Relaxed surfaces of KNi4Ge4Sc16Te16 (P-6m2)

Miller indices refer to the conventional cell with roughly a = 8.1 Å, c = 18.8 Å. A slab's termination, or an adsorbate's site, needn't be the most stable one. Unless it was free, the lattice is the bulk crystal's, which may come from another functional.

A (0001) slab (8 Ge, 2 K, 8 Ni, 32 Sc and 32 Te atoms), relaxed in r2SCAN+rVV10:
82
Lattice="8.1484 0 0 0 14.1135 0 0 0 34.373" pbc="T T F"
K 0 14.095 7.938
Te 2.038 5.883 10.216
Te 6.111 5.883 10.216
Te 0 9.425 10.232
Te 4.074 9.419 10.231
Te 4.074 2.332 10.269
Te 0 2.371 10.297
Te 2.068 12.93 10.306
Te 6.08 12.93 10.306
Sc 4.074 4.723 11.792
Sc 0 4.762 11.81
Sc 2.039 8.227 11.784
Sc 6.109 8.227 11.784
Sc 2.053 1.19 11.888
Sc 6.095 1.19 11.888
Sc 0 11.73 11.86
Sc 4.074 11.703 11.88
Te 2.036 3.581 13.704
Te 6.113 3.581 13.704
Te 0 7.07 13.707
Te 4.074 7.062 13.701
Te 2.033 10.54 13.705
Te 6.115 10.54 13.705
Te 0 14.106 13.757
Te 4.074 14.1 13.771
Sc 2.032 1.267 15.577
Sc 6.117 1.267 15.577
Sc 0 4.766 15.636
Sc 4.074 4.767 15.634
Sc 2.038 8.169 15.628
Sc 6.111 8.169 15.628
Sc 0 11.686 15.583
Sc 4.074 11.679 15.582
Ni 4.074 14.108 16.84
Ni 0 14.108 16.868
Ni 2.037 10.582 17.109
Ni 6.112 10.582 17.109
Ge 0 2.341 17.196
Ge 4.074 2.34 17.195
Ge 2.036 5.885 17.186
Ge 6.113 5.885 17.186
Ge 0 9.396 17.178
Ge 4.074 9.398 17.177
Ge 2.038 12.942 17.187
Ge 6.11 12.942 17.187
Ni 2.038 3.526 17.264
Ni 6.111 3.526 17.264
Ni 0 7.052 17.533
Ni 4.074 7.051 17.504
Sc 2.036 1.112 18.745
Sc 6.112 1.112 18.745
Sc 0 11.823 18.739
Sc 4.074 11.823 18.737
Sc 0 4.622 18.791
Sc 4.074 4.629 18.79
Sc 2.042 8.324 18.796
Sc 6.106 8.324 18.796
Te 0 7.043 20.602
Te 4.074 7.049 20.616
Te 0 0.006 20.672
Te 4.074 0.014 20.666
Te 2.041 3.483 20.668
Te 6.107 3.483 20.668
Te 2.039 10.638 20.669
Te 6.11 10.638 20.669
Sc 0 4.647 22.493
Sc 4.074 4.673 22.513
Sc 2.021 8.247 22.485
Sc 6.127 8.247 22.485
Sc 2.035 1.17 22.589
Sc 6.113 1.17 22.589
Sc 0 11.779 22.581
Sc 4.074 11.819 22.563
Te 0 2.362 24.142
Te 4.074 2.368 24.141
Te 2.006 5.873 24.067
Te 6.142 5.873 24.067
Te 0 9.388 24.104
Te 4.074 9.427 24.076
Te 2.037 12.94 24.157
Te 6.112 12.94 24.157
K 4.074 7.038 26.435

A (10-11) slab (8 Ge, 2 K, 8 Ni, 32 Sc and 32 Te atoms), relaxed in r2SCAN+rVV10 with the first 46 atoms held:
82
Lattice="8.1484 0 0 4.0742 20.0929 0 0 0 31.3235" pbc="T T F"
K 4.074 6.329 12.405
Ni 6.111 16.375 12.405
Ni 10.186 16.375 12.405
Te 2.01 3.599 12.654
Te 6.138 3.599 12.654
Sc 6.123 10.515 12.711
Sc 10.173 10.515 12.711
Sc 4.074 1.727 13.206
Sc 8.148 1.696 13.179
Ge 4.074 15.962 13.506
Ge 8.148 15.962 13.506
Te 6.115 19.637 13.63
Te 10.182 19.637 13.63
Sc 6.108 14.063 14.052
Sc 10.189 14.063 14.052
Te 2.01 8.221 14.387
Te 6.138 8.221 14.387
Te 4.074 11.863 14.48
Te 8.148 11.875 14.481
Sc 6.108 17.034 15.166
Sc 10.189 17.034 15.166
Ni 4.074 15.136 15.708
Ni 8.148 15.136 15.708
Te 8.148 2.377 15.914
Te 4.074 2.399 15.955
Sc 4.074 9.269 16.035
Sc 8.148 9.31 16.035
Sc 2.049 0.495 16.49
Sc 6.099 0.495 16.49
Ge 6.112 14.723 16.81
Ge 10.185 14.723 16.81
Te 4.074 18.41 16.936
Te 8.148 18.4 16.929
Sc 4.074 12.826 17.35
Sc 8.148 12.827 17.355
Te 8.148 6.998 17.648
Te 4.074 6.955 17.664
Te 6.108 10.634 17.79
Te 10.189 10.634 17.79
Sc 4.074 15.797 18.464
Sc 8.148 15.793 18.467
K 8.148 3.851 19.012
Ni 6.111 13.897 19.012
Ni 10.185 13.897 19.012
Te 2.064 1.121 19.261
Te 6.085 1.121 19.261
Te 6.119 11.734 7.49
Te 10.177 11.734 7.49
Sc 4.074 11.715 9.28
Sc 8.148 11.671 9.309
Ni 4.074 17.515 9.44
Ni 8.148 17.515 9.44
Ge 6.111 17.2 10.22
Ge 10.185 17.2 10.22
Sc 4.074 15.3 10.818
Sc 8.148 15.298 10.816
Te 4.074 9.482 11.023
Te 8.148 9.43 11.057
Te 6.113 13.135 11.134
Te 10.184 13.135 11.134
Sc 4.074 18.187 11.924
Sc 8.148 18.188 11.923
Sc 2.059 8.259 19.258
Sc 6.089 8.259 19.258
Sc 8.148 19.338 19.868
Sc 4.074 19.362 19.853
Te 6.108 17.189 20.136
Te 10.188 17.189 20.136
Ge 4.074 13.397 20.184
Ge 8.148 13.397 20.185
Sc 6.115 11.483 20.493
Sc 10.182 11.483 20.493
Te 4.074 9.382 21.108
Te 8.148 9.366 21.095
Sc 6.11 14.687 21.619
Sc 10.186 14.687 21.619
Te 4.074 19.759 22.706
Te 8.148 19.755 22.715
Sc 6.111 17.792 22.911
Sc 10.185 17.792 22.911
Te 4.074 15.731 23.505
Te 8.148 15.729 23.503

A (10-10) slab (8 Ge, 2 K, 8 Ni, 32 Sc and 32 Te atoms), relaxed in r2SCAN+rVV10 with the first 35 atoms held:
82
Lattice="8.1484 0 0 0 18.813 0 0 0 29.6736" pbc="T T F"
Ge 0 0 12.484
Ge 4.074 0 12.484
Te 4.074 6.938 12.454
Te 0 6.973 12.484
Te 0 11.84 12.484
Te 4.074 11.875 12.454
Sc 2.04 1.586 13.662
Sc 6.108 1.586 13.662
Sc 2.025 5.379 13.654
Sc 6.123 5.379 13.654
Sc 2.025 13.434 13.654
Sc 6.123 13.434 13.654
Sc 2.04 17.227 13.662
Sc 6.108 17.227 13.662
Ni 0 0 14.837
Ni 4.074 0 14.837
Te 0 3.485 14.833
Te 4.074 3.496 14.837
K 4.074 9.406 14.837
Te 0 15.328 14.833
Te 4.074 15.317 14.837
Ge 2.037 0 16.013
Ge 6.112 0 16.013
Te 2.01 6.938 16.028
Te 6.138 6.938 16.028
Te 2.01 11.875 16.028
Te 6.138 11.875 16.028
Sc 0 1.584 17.189
Sc 4.074 1.586 17.185
Sc 0 5.341 17.189
Sc 4.074 5.379 17.203
Sc 4.074 13.434 17.203
Sc 0 13.472 17.189
Sc 0 17.229 17.189
Sc 4.074 17.227 17.185
Te 2.019 6.446 8.503
Te 6.129 6.446 8.503
Te 2.019 12.367 8.503
Te 6.129 12.367 8.503
K 0 9.406 8.825
Ge 2.037 0 9.03
Ge 6.112 0 9.03
Sc 0 1.541 10.144
Sc 4.074 1.54 10.144
Sc 0 5.482 10.105
Sc 4.074 5.518 10.056
Sc 0 13.331 10.105
Sc 4.074 13.295 10.056
Sc 0 17.272 10.144
Sc 4.074 17.273 10.144
Te 2.043 3.51 11.22
Te 6.106 3.51 11.22
Te 2.043 15.303 11.22
Te 6.106 15.303 11.22
Ni 2.037 0 11.388
Ni 6.112 0 11.388
Te 2.041 3.451 18.299
Te 6.107 3.451 18.299
Te 2.041 15.362 18.299
Te 6.107 15.362 18.299
Ni 2.036 0 18.357
Ni 6.112 0 18.357
Ge 0 0 19.458
Ge 4.074 0 19.456
Te 0 6.687 19.783
Te 4.074 6.699 19.798
Te 0 12.126 19.783
Te 4.074 12.114 19.798
Sc 2.038 1.562 20.668
Sc 6.11 1.562 20.668
Sc 2.035 4.953 20.705
Sc 6.114 4.953 20.705
Sc 2.035 13.86 20.705
Sc 6.114 13.86 20.705
Sc 2.038 17.251 20.668
Sc 6.11 17.251 20.668
Ni 0 0 21.71
Ni 4.074 0 21.708
Te 0 3.233 22.061
Te 4.074 3.235 22.061
Te 0 15.58 22.061
Te 4.074 15.577 22.061

A (11-21) slab (12 Ge, 3 K, 12 Ni, 48 Sc and 48 Te atoms), relaxed in r2SCAN+rVV10 with the first 49 atoms held:
123
Lattice="14.1135 0 0 7.0567 19.2491 0 0 0 28.4854" pbc="T T F"
Te 7.06 1.681 12.003
Te 14.113 1.692 12.006
Sc 8.24 11.833 12.13
Sc 15.297 11.839 12.106
Sc 4.704 3.495 12.396
Sc 11.747 3.533 12.404
Te 10.583 13.687 12.522
Te 17.64 13.688 12.516
Te 2.383 5.056 12.734
Te 9.409 5.091 12.742
Sc 8.231 15.543 12.918
Sc 15.288 15.542 12.924
K 14.113 7.469 13.257
Ni 10.585 17.093 13.256
Ge 12.937 17.093 13.256
Ni 17.642 17.093 13.257
Ge 19.994 17.093 13.257
Sc 8.231 18.644 13.589
Sc 15.288 18.643 13.595
Te 9.409 9.847 13.772
Te 16.497 9.881 13.779
Te 3.527 1.249 13.997
Te 10.583 1.251 13.991
Sc 4.704 11.443 14.117
Sc 11.747 11.405 14.109
Sc 1.183 3.099 14.407
Sc 8.24 3.104 14.383
Te 14.113 13.245 14.507
Te 7.06 13.256 14.51
Te 5.865 4.631 14.699
Te 12.922 4.62 14.751
Sc 11.765 15.112 14.912
Sc 18.818 15.114 14.912
Ni 7.057 16.662 15.248
Ge 9.409 16.662 15.248
Ni 14.113 16.662 15.248
Ge 16.466 16.662 15.248
Sc 11.765 18.213 15.583
Sc 18.818 18.21 15.583
Te 5.865 9.455 15.744
Te 12.922 9.444 15.796
Te 7.057 0.83 15.988
Te 14.117 0.819 15.985
Sc 8.24 10.976 16.088
Sc 15.297 10.971 16.112
Sc 11.761 2.633 16.378
Sc 4.69 2.67 16.386
Te 10.583 12.826 16.498
Te 17.64 12.824 16.504
Te 12.992 11.817 7.418
Te 6.018 11.618 7.509
Te 17.473 14.592 8.341
Sc 15.352 12.661 8.424
Te 10.398 14.813 8.355
Sc 8.301 12.782 8.454
K 6.668 8.417 9.089
Sc 8.075 16.337 9.248
Sc 15.327 16.341 9.239
Ge 13.013 17.89 9.219
Ge 20.071 18.001 9.248
Ni 10.697 17.332 9.351
Ni 17.759 18.469 9.592
Te 10.427 1.919 9.689
Sc 8.099 0.154 9.846
Te 3.352 2.136 9.824
Te 16.516 10.592 9.778
Te 9.484 10.682 9.76
Sc 1.228 0.152 9.879
Sc 4.687 12.31 9.915
Sc 11.793 12.377 9.866
Te 6.007 5.076 10.277
Te 12.937 5.188 10.424
Sc 8.353 3.742 10.6
Sc 15.293 3.83 10.624
Te 6.961 14.066 10.598
Te 14.101 14.075 10.558
Sc 18.741 16.032 10.735
Sc 11.807 15.916 10.983
Ni 7.076 17.464 11.322
Ge 9.435 17.527 11.322
Ge 16.487 17.492 11.311
Ni 14.131 17.551 11.334
Sc 11.698 19.096 11.377
Te 12.881 10.405 11.691
Sc 18.867 19.098 11.66
Te 5.837 10.374 11.756
K 8.439 7.054 15.687
Te 9.36 4.026 16.84
Te 2.318 4.142 16.78
Sc 8.27 14.655 16.85
Sc 15.223 14.647 17.119
Ge 12.962 16.219 17.179
Ni 17.658 16.204 17.166
Ni 10.606 16.253 17.171
Ge 20.014 16.267 17.196
Sc 15.325 17.832 17.517
Sc 8.155 17.726 17.767
Te 3.43 0.426 17.914
Te 10.565 0.412 17.949
Sc 4.816 10.75 17.927
Sc 11.755 10.687 17.904
Te 16.574 9.454 18.141
Te 9.356 9.416 18.183
Sc 1.188 2.221 18.625
Sc 11.815 14.35 18.638
Sc 8.235 2.091 18.678
Te 12.969 3.877 18.7
Te 13.932 12.368 18.687
Sc 18.674 14.345 18.655
Te 5.933 3.773 18.753
Te 6.884 12.613 18.845
Ni 7.168 15.285 18.915
Ni 14.218 16.409 19.151
Ge 9.481 15.755 19.251
Ge 16.533 15.851 19.276
Sc 11.595 17.408 19.251
Sc 18.847 17.404 19.27
Sc 4.776 1.694 20.09
Sc 11.829 1.828 20.087
Te 13.928 18.891 20.167
Te 20.992 19.136 20.159
Te 9.463 2.64 21.107
Te 2.478 2.712 21.054

A (11-20) slab (12 Ge, 3 K, 12 Ni, 48 Sc and 48 Te atoms), relaxed in r2SCAN+rVV10 with the first 41 atoms held:
123
Lattice="14.1135 0 0 0 18.813 0 0 0 25.7723" pbc="T T F"
Ni 3.528 0 11.881
Ge 5.88 0 11.881
Ni 10.585 0 11.881
Ge 12.937 0 11.881
Sc 1.174 1.586 11.884
Sc 8.231 1.586 11.878
Te 3.527 3.485 11.878
Te 10.583 3.485 11.884
Sc 1.183 5.379 11.869
Sc 8.24 5.379 11.893
Te 5.865 6.938 11.908
Te 12.922 6.938 11.854
Te 5.865 11.875 11.908
Te 12.922 11.875 11.854
Sc 1.183 13.434 11.869
Sc 8.24 13.434 11.893
Te 3.527 15.328 11.878
Te 10.583 15.328 11.884
Sc 1.174 17.227 11.884
Sc 8.231 17.227 11.878
Ni 0 0 13.918
Ge 2.353 0 13.918
Ni 7.057 0 13.918
Ge 9.409 0 13.918
Sc 4.704 1.584 13.918
Sc 11.765 1.586 13.918
Te 0 3.496 13.918
Te 7.06 3.485 13.918
Sc 4.704 5.341 13.918
Sc 11.747 5.379 13.918
Te 2.383 6.938 13.918
Te 9.409 6.973 13.918
K 0 9.406 13.918
Te 9.409 11.84 13.918
Te 2.383 11.875 13.918
Sc 11.747 13.434 13.918
Sc 4.704 13.472 13.918
Te 0 15.317 13.918
Te 7.06 15.328 13.918
Sc 4.704 17.229 13.918
Sc 11.765 17.227 13.918
Te 5.977 6.546 7.418
Te 13.048 6.517 7.389
Te 5.977 12.267 7.418
Te 13.048 12.296 7.389
Te 3.374 3.45 7.64
Te 10.422 3.456 7.633
Te 3.374 15.363 7.64
Te 10.422 15.357 7.633
Ge 6.027 0 7.761
Ge 13.083 0 7.762
Ni 3.674 0 8.004
Ni 10.732 0 8.004
Sc 1.187 1.575 8.115
Sc 8.242 1.576 8.12
Sc 8.313 5.345 8.131
Sc 1.263 5.359 8.115
Sc 1.263 13.454 8.115
Sc 8.313 13.468 8.131
Sc 1.187 17.238 8.115
Sc 8.242 17.237 8.12
K 6.681 9.406 9.432
Sc 11.808 5.42 9.619
Sc 11.808 13.393 9.619
Sc 4.687 1.602 9.743
Sc 11.745 1.605 9.744
Sc 4.719 5.409 9.682
Sc 4.719 13.404 9.682
Sc 4.687 17.211 9.743
Sc 11.745 17.208 9.744
Ni 0.024 0 9.916
Ge 2.366 0 9.93
Ni 7.08 0 9.915
Ge 9.425 0 9.929
Te 7.009 3.529 9.888
Te 14.069 3.525 9.877
Te 2.422 7.089 9.882
Te 9.487 7.082 9.883
Te 2.422 11.724 9.882
Te 9.487 11.731 9.883
Te 7.009 15.284 9.888
Te 14.069 15.288 9.877
Ni 3.551 0 15.884
Ge 5.893 0 15.87
Ni 10.605 0 15.885
Ge 12.951 0 15.868
Te 3.481 3.514 15.923
Te 10.531 3.517 15.914
Te 5.948 7.068 15.909
Te 5.948 11.745 15.909
Te 3.481 15.299 15.923
Te 10.531 15.296 15.914
Te 12.968 7.04 16.01
Te 12.968 11.773 16.01
Sc 1.153 1.603 16.053
Sc 8.212 1.599 16.058
Sc 8.238 5.393 16.123
Sc 8.238 13.42 16.123
Sc 1.153 17.21 16.053
Sc 8.212 17.214 16.058
Sc 1.232 5.409 16.158
Sc 1.232 13.404 16.158
K 10.031 9.406 16.504
Sc 4.711 1.57 17.689
Sc 11.767 1.566 17.684
Sc 4.789 5.349 17.681
Sc 11.806 5.278 17.731
Sc 4.789 13.464 17.681
Sc 11.806 13.535 17.731
Sc 4.711 17.243 17.689
Sc 11.767 17.247 17.684
Ni 0.139 0 17.797
Ni 7.195 0 17.799
Ge 2.491 0 18.036
Ge 9.548 0 18.041
Te 6.896 3.439 18.164
Te 13.953 3.438 18.179
Te 6.896 15.374 18.164
Te 13.953 15.375 18.179
Te 2.458 6.517 18.391
Te 9.475 6.491 18.432
Te 2.458 12.296 18.391
Te 9.475 12.322 18.432

A (10-11) slab (8 Ge, 2 K, 8 Ni, 32 Sc and 32 Te atoms), relaxed in r2SCAN+rVV10 with the first 31 atoms held:
82
Lattice="8.1484 0 0 4.0742 20.0929 0 0 0 28.8682" pbc="T T F"
K 4.074 6.329 12.405
Ni 6.111 16.375 12.405
Ni 10.186 16.375 12.405
Te 2.01 3.599 12.654
Te 6.138 3.599 12.654
Sc 6.123 10.515 12.711
Sc 10.173 10.515 12.711
Sc 4.074 1.727 13.206
Sc 8.148 1.696 13.179
Ge 4.074 15.962 13.506
Ge 8.148 15.962 13.506
Te 6.115 19.637 13.63
Te 10.182 19.637 13.63
Sc 6.108 14.063 14.052
Sc 10.189 14.063 14.052
Te 2.01 8.221 14.387
Te 6.138 8.221 14.387
Te 4.074 11.863 14.48
Te 8.148 11.875 14.481
Sc 6.108 17.034 15.166
Sc 10.189 17.034 15.166
Ni 4.074 15.136 15.708
Ni 8.148 15.136 15.708
Te 8.148 2.377 15.914
Te 4.074 2.399 15.955
Sc 4.074 9.269 16.035
Sc 8.148 9.31 16.035
Sc 2.049 0.495 16.49
Sc 6.099 0.495 16.49
Ge 6.112 14.723 16.81
Ge 10.185 14.723 16.81
Te 6.12 11.788 7.504
Te 10.177 11.788 7.504
Te 8.148 3.943 8.231
Sc 5.813 19.299 8.823
Sc 10.483 19.299 8.823
Te 4.074 4.753 9.069
Sc 4.074 11.712 9.297
Sc 8.148 11.658 9.325
Ni 4.074 17.672 9.346
Ni 8.148 18.231 9.639
Te 4.074 0.704 9.908
Sc 2.056 3.08 9.851
Sc 6.092 3.08 9.851
Ge 6.17 17.004 10.115
Ge 10.127 17.004 10.115
Te 8.148 0.885 10.384
Sc 4.074 15.275 10.824
Sc 8.148 15.279 10.808
Te 4.074 9.47 11.025
Te 8.148 9.407 11.062
Te 6.119 13.112 11.153
Te 10.178 13.112 11.153
Sc 4.074 18.228 11.819
Sc 8.148 18.248 12.018
Te 4.074 18.446 16.836
Te 8.148 18.439 16.847
Sc 4.074 12.904 17.345
Sc 8.148 12.904 17.352
Te 6.108 10.744 17.676
Te 10.189 10.744 17.676
Te 4.074 7.145 18.039
Te 8.148 7.166 18.045
Sc 4.074 15.885 18.405
Sc 8.148 15.884 18.403
K 8.148 3.788 18.974
Ni 6.111 14.374 19.158
Ni 10.186 14.374 19.158
Te 2.047 0.946 19.39
Te 6.101 0.946 19.39
Sc 2.058 8.555 19.488
Sc 6.09 8.555 19.488
Sc 4.074 19.032 19.614
Sc 8.148 19.026 19.623
Ge 4.074 13.555 20.011
Ge 8.148 13.558 20.015
Te 6.111 17.022 20.266
Te 10.186 17.022 20.266
Sc 6.116 11.868 20.367
Sc 10.181 11.868 20.367
Te 4.074 9.782 21.197
Te 8.148 9.767 21.183

A (10-10) slab (8 Ge, 2 K, 8 Ni, 32 Sc and 32 Te atoms), relaxed in r2SCAN+rVV10 with the first 28 atoms held:
82
Lattice="8.1484 0 0 0 18.813 0 0 0 28.5301" pbc="T T F"
Sc 0 1.584 12.515
Sc 4.074 1.586 12.512
Sc 0 5.341 12.515
Sc 4.074 5.379 12.529
Sc 4.074 13.434 12.529
Sc 0 13.472 12.515
Sc 0 17.229 12.515
Sc 4.074 17.227 12.512
Ni 2.037 0 13.691
Ni 6.111 0 13.691
Te 2.04 3.485 13.693
Te 6.108 3.485 13.693
Te 2.04 15.328 13.693
Te 6.108 15.328 13.693
Te 0 6.938 14.837
Te 0 11.875 14.837
Ge 0 0 14.867
Ge 4.074 0 14.868
Te 4.074 6.973 14.868
Te 4.074 11.84 14.868
Sc 2.034 1.586 16.046
Sc 6.115 1.586 16.046
Sc 2.049 5.379 16.037
Sc 6.099 5.379 16.037
Sc 2.049 13.434 16.037
Sc 6.099 13.434 16.037
Sc 2.034 17.227 16.046
Sc 6.115 17.227 16.046
Te 0 5.905 7.199
Te 0 12.908 7.199
Te 4.074 6.592 7.477
Te 4.074 12.221 7.477
Ge 0 0 7.92
Ge 4.074 0 7.932
Sc 2.026 1.55 9.031
Sc 6.123 1.55 9.031
Sc 2.045 5.513 8.977
Sc 6.104 5.513 8.977
Sc 2.045 13.3 8.977
Sc 6.104 13.3 8.977
Sc 2.026 17.263 9.031
Sc 6.123 17.263 9.031
K 4.074 9.406 9.553
Te 4.074 3.524 10.078
Te 4.074 15.289 10.078
Te 0 3.488 10.163
Te 0 15.325 10.163
Ni 0 0 10.275
Ni 4.074 0 10.279
Ge 2.039 0 11.395
Ge 6.11 0 11.395
Te 2.017 6.997 11.389
Te 6.131 6.997 11.389
Te 2.017 11.816 11.389
Te 6.131 11.816 11.389
Te 0 3.518 17.11
Te 0 15.294 17.11
Ni 0 0 17.196
Ni 4.074 0 17.216
Te 4.074 3.466 17.158
Te 4.074 15.347 17.158
K 0 9.406 17.326
Ge 2.053 0 18.4
Ge 6.095 0 18.4
Te 2.046 6.781 18.624
Te 6.102 6.781 18.624
Te 2.046 12.032 18.624
Te 6.102 12.032 18.624
Sc 0 1.66 19.429
Sc 0 17.153 19.429
Sc 4.074 1.617 19.483
Sc 0 5.022 19.531
Sc 4.074 5.011 19.536
Sc 0 13.791 19.531
Sc 4.074 13.802 19.536
Sc 4.074 17.196 19.483
Ni 1.321 0 20.619
Ni 6.828 0 20.619
Te 2.048 3.325 20.847
Te 6.1 3.325 20.847
Te 2.048 15.488 20.847
Te 6.1 15.488 20.847

A (21-31) slab (16 Ge, 4 K, 16 Ni, 64 Sc and 64 Te atoms), relaxed in r2SCAN+rVV10 with the first 61 atoms held:
164
Lattice="20.5018 0 0 -8.0965 19.9806 0 0 0 26.1734" pbc="T T F"
Sc 0.893 8.659 11.264
Sc -3.196 18.643 11.269
Ge 18.073 2.339 11.4
Te -0.041 5.8 11.445
Ge 14.025 12.329 11.4
Te -4.088 15.786 11.449
Sc 13.38 9.572 11.618
Sc 9.33 19.567 11.614
Te 6.039 13.258 11.717
Te 10.098 3.228 11.752
Te 12.436 6.701 11.789
Te 8.397 16.697 11.794
Sc -0.164 0.766 12.059
Sc -4.211 10.751 12.063
Ni 15.644 8.001 12.28
Ni 11.596 17.991 12.28
Sc 12.363 1.686 12.411
Te 3.927 4.936 12.397
Sc 8.284 11.654 12.395
Te -0.078 14.922 12.378
Sc 3.317 2.17 12.608
Sc -0.736 12.178 12.592
Ge 16.454 5.836 12.72
Ge 12.405 15.827 12.72
Te -1.65 9.301 12.771
Te -5.71 19.289 12.772
Sc 15.81 3.083 12.938
Sc 11.758 13.075 12.94
Te 14.877 0.209 13.112
Te 8.457 6.772 13.09
Te 10.827 10.204 13.108
Te 4.387 16.732 13.062
Sc 18.716 4.261 13.382
Sc 14.669 14.255 13.386
Ni 18.073 1.508 13.6
K 3.774 11.498 13.6
Ni 14.025 11.498 13.6
Sc 10.708 5.165 13.739
Te 2.329 8.388 13.7
Sc 6.655 15.173 13.723
Te -1.73 18.418 13.665
Sc 1.662 5.658 13.91
Sc -2.346 15.655 13.905
Ge 14.834 9.334 14.041
Ge 10.786 19.324 14.04
Te 0.77 2.8 14.09
Te -3.28 12.795 14.086
Sc 14.188 6.581 14.254
Sc 10.141 16.567 14.259
Te 10.897 0.273 14.358
Te 13.255 3.712 14.434
Te 6.859 10.224 14.393
Te 9.197 13.696 14.43
Sc 17.1 7.761 14.7
Sc 13.053 17.747 14.704
Ni 16.454 5.006 14.921
Ni 12.405 14.996 14.921
Te 4.78 1.937 15.019
Te 0.689 11.932 15.037
Sc 5.045 18.65 15.035
Sc 9.124 8.682 15.051
Te 12.019 3.142 7.373
Te 7.997 13.153 7.361
Te -0.027 14.13 7.826
Te 4.165 4.12 7.887
Te -1.297 8.968 8.349
Te -5.307 18.942 8.4
Sc 0.232 0.47 8.499
Sc -3.845 10.465 8.486
Ge 17.25 5.32 8.704
Ni 16.997 7.661 8.715
Ge 13.204 15.308 8.702
Ni 12.955 17.65 8.717
Sc 13.336 1.214 8.756
Sc 3.836 1.581 8.841
Te 9.626 6.425 8.803
Sc 9.272 11.199 8.761
Sc -0.254 11.578 8.793
Te 5.573 16.433 8.798
Te 11.853 9.915 8.956
Te 7.814 19.902 8.955
Sc 16.556 2.784 9.13
Sc 12.493 12.775 9.136
Te 2.73 7.898 9.35
Te -1.263 17.869 9.409
Ni 18.482 0.97 9.542
Ni 14.412 10.957 9.54
Sc -5.175 13.729 9.543
Sc -1.12 3.747 9.553
Sc 11.468 4.607 9.716
Sc 7.422 14.613 9.687
Sc 2.596 5.254 9.947
K 2.205 16.366 9.851
Sc -1.514 15.215 9.966
Ge 15.501 8.819 10.083
Ge 11.458 18.809 10.083
Te 1.482 2.44 10.187
Te -2.584 12.41 10.198
K 6.917 4.798 10.347
Sc 15.129 6.096 10.303
Sc 11.085 16.082 10.301
Te 7.627 9.722 10.391
Te 3.591 19.725 10.397
Te 14.045 3.303 10.57
Te 9.982 13.295 10.576
Sc -2.548 7.309 10.805
Sc -6.598 17.294 10.807
Te 1.483 11.453 10.929
Te 5.561 1.427 10.994
Ni 17.315 4.525 10.995
Sc 9.96 8.122 10.968
Ni 13.272 14.518 10.995
Sc 5.935 18.121 10.964
Ge 17.258 2.845 15.286
Ge 13.203 12.836 15.284
Te -0.859 6.28 15.393
Sc 0.03 9.165 15.444
Te -4.883 16.282 15.391
Sc -4.009 19.191 15.426
Sc 16.603 0.012 15.499
Sc 12.554 9.996 15.493
Te 9.317 3.556 15.744
Te 11.654 7.203 15.666
Te 7.585 17.202 15.668
Te 5.289 13.596 15.803
Sc 19.411 1.335 16.217
Sc 15.349 11.332 16.209
Sc 11.813 2.234 16.324
Te 3.278 5.264 16.299
Ni 15.242 8.632 16.3
Sc 7.772 12.196 16.335
Te -0.753 15.202 16.325
Ni 11.178 18.612 16.295
Sc 2.325 2.535 16.416
Sc -1.776 12.484 16.435
K 0.544 18.442 16.423
Ge 15.775 6.308 16.724
Ge 11.731 16.299 16.728
Sc 14.923 3.729 16.815
Te -2.643 9.779 16.806
Sc 10.867 13.727 16.81
Te -6.651 19.782 16.803
Sc 13.933 14.519 17.142
Te 14.21 0.876 17.179
Sc 17.985 4.519 17.156
Te 10.175 10.879 17.19
Ni 16.848 1.823 17.312
Ni 12.79 11.811 17.307
Sc 10.083 5.587 17.408
Te 8.136 7.444 17.406
Sc 6.027 15.634 17.44
Te 3.968 17.409 17.386
Sc -3.058 16.014 17.541
Sc 0.987 6.025 17.551
Sc 13.576 7.143 17.828
Sc 9.529 17.138 17.825
Ge 13.81 9.776 17.915
Te -2.795 18.697 17.942
Ge 9.761 19.765 17.921
Te 1.064 8.695 17.99
Te 0.004 3.411 18.225
Te -4.047 13.412 18.232
Te 12.468 4.386 18.487
Te 8.4 14.4 18.492
